Relaxed crystal structures

MnC4O5N (C2/c), relaxed in r2SCAN+rVV10:
{"group": "C2/c", "cell": {"a": 11.37, "b": 6.463, "c": 9.154, "beta": 107.56}, "sites": [["Mn", "4e", 0, 0.1198, 0.25], ["C", "8f", 0.0822, 0.2742, 0.4151], ["C", "8f", 0.1367, 0.1493, 0.183], ["O", "4e", 0, 0.6818, 0.25], ["O", "8f", 0.1348, 0.3674, 0.5215], ["O", "8f", 0.2207, 0.1718, 0.1412], ["N", "4e", 0, 0.8605, 0.25]]}

Na2MnTeO6 (P-31c), relaxed in r2SCAN+rVV10:
{"group": "P-31c", "cell": {"a": 5.093, "c": 10.421}, "sites": [["Te", "2a", 0, 0, 0.25], ["Mn", "2c", "1/3", "2/3", 0.25], ["Na", "4f", "1/3", "2/3", 0.9646], ["O", "12i", 0.2872, 0.3389, 0.1468]]}

CsMnO4 (Pnma), relaxed in r2SCAN+rVV10:
{"group": "Pnma", "cell": {"a": 9.924, "b": 5.61, "c": 7.833}, "sites": [["Cs", "4c", 0.1997, 0.25, 0.1452], ["Mn", "4c", 0.0343, 0.25, 0.7125], ["O", "4c", 0.8757, 0.25, 0.6784], ["O", "4c", 0.1163, 0.25, 0.5376], ["O", "8d", 0.0728, 0.0188, 0.821]]}

Li8NiMn3O12 (P2), relaxed in r2SCAN+rVV10:
{"group": "P2", "cell": {"a": 4.876, "b": 8.434, "c": 4.961, "beta": 109.36}, "sites": [["Ni", "1a", 0, 0.1665, 0], ["Mn", "1a", 0, 0.8346, 0], ["Mn", "1c", 0.5, 0.667, 0], ["Mn", "1c", 0.5, 0.3307, 0], ["Li", "1a", 0, 0.4982, 0], ["Li", "1c", 0.5, 0.0009, 0], ["Li", "1b", 0, 0.0029, 0.5], ["Li", "1b", 0, 0.6605, 0.5], ["Li", "1b", 0, 0.3374, 0.5], ["Li", "1d", 0.5, 0.5047, 0.5], ["Li", "1d", 0.5, 0.1594, 0.5], ["Li", "1d", 0.5, 0.8383, 0.5], ["O", "2e", 0.2203, 0.0016, 0.2257], ["O", "2e", 0.7191, 0.4993, 0.2291], ["O", "2e", 0.2519, 0.3198, 0.223], ["O", "2e", 0.2534, 0.6786, 0.2254], ["O", "2e", 0.7532, 0.8221, 0.2258], ["O", "2e", 0.7558, 0.1768, 0.2228]]}

CaMn(BO3)2 (R-3), relaxed in r2SCAN+rVV10:
{"group": "R-3", "cell": {"a": 4.708, "c": 15.493}, "sites": [["Ca", "3a", 0, 0, 0], ["Mn", "3b", 0, 0, 0.5], ["B", "6c", 0, 0, 0.2336], ["O", "18f", 0.2662, 0.9545, 0.238]]}

Sr3Mn2O8 (R-3m), relaxed in r2SCAN+rVV10:
{"group": "R-3m", "cell": {"a": 5.486, "c": 20.196}, "sites": [["Sr", "3a", 0, 0, 0], ["Sr", "6c", 0, 0, 0.2044], ["Mn", "6c", 0, 0, 0.4063], ["O", "6c", 0, 0, 0.3238], ["O", "18h", 0.8333, 0.1667, 0.4352]]}

ZnMnTeO6 (P312), relaxed in r2SCAN:
{"group": "P312", "cell": {"a": 4.974, "c": 4.494}, "sites": [["Zn", "1a", 0, 0, 0], ["Mn", "1d", "1/3", "2/3", 0.5], ["Te", "1f", "2/3", "1/3", 0.5], ["O", "6l", 0.354, 0.9951, 0.2686]]}

Mn3In2Te3O18 (R32), relaxed in r2SCAN:
{"group": "R32", "cell": {"a": 8.706, "c": 13.879}, "sites": [["In", "6c", 0, 0, 0.3349], ["Mn", "9e", 0.3411, 0, 0.5], ["Te", "9e", 0.6631, 0, 0.5], ["O", "18f", 0.239, 0.1202, 0.4256], ["O", "18f", 0.5713, 0.7824, 0.4249], ["O", "18f", 0.9173, 0.4547, 0.4234]]}

Y2Mn3Te3O18 (R32), relaxed in r2SCAN+rVV10:
{"group": "R32", "cell": {"a": 8.718, "c": 14.594}, "sites": [["Y", "6c", 0, 0, 0.3348], ["Mn", "9e", 0.339, 0, 0.5], ["Te", "9e", 0.6624, 0, 0.5], ["O", "18f", 0.2419, 0.1224, 0.4288], ["O", "18f", 0.576, 0.7853, 0.4276], ["O", "18f", 0.9204, 0.4555, 0.4261]]}

Mn3Sc2Te3O18 (R32), relaxed in r2SCAN+rVV10:
{"group": "R32", "cell": {"a": 8.64, "c": 13.688}, "sites": [["Sc", "6c", 0, 0, 0.335], ["Mn", "9e", 0.3405, 0, 0.5], ["Te", "9e", 0.6632, 0, 0.5], ["O", "18f", 0.2346, 0.1186, 0.4243], ["O", "18f", 0.5679, 0.7809, 0.4241], ["O", "18f", 0.9154, 0.4532, 0.4223]]}

Y2Mn3Te3O18 (R-3c), relaxed in r2SCAN+rVV10:
{"group": "R-3c", "cell": {"a": 8.719, "c": 29.17}, "sites": [["Y", "12c", 0, 0, 0.3326], ["Mn", "18e", 0.3391, 0, 0.25], ["Te", "18e", 0.6625, 0, 0.25], ["O", "36f", 0.2419, 0.1222, 0.2856], ["O", "36f", 0.576, 0.7852, 0.2862], ["O", "36f", 0.9204, 0.4555, 0.287]]}

Y2Mn3Te3O18 (P321), relaxed in r2SCAN+rVV10:
{"group": "P321", "cell": {"a": 8.707, "c": 4.89}, "sites": [["Y", "2d", "1/3", "2/3", -0.0062], ["Mn", "3f", 0.3331, 0, 0.5], ["Te", "3f", 0.6742, 0, 0.5], ["O", "6g", 0.253, 0.1196, 0.2854], ["O", "6g", 0.5729, 0.7839, 0.2817], ["O", "6g", 0.9124, 0.4589, 0.2837]]}
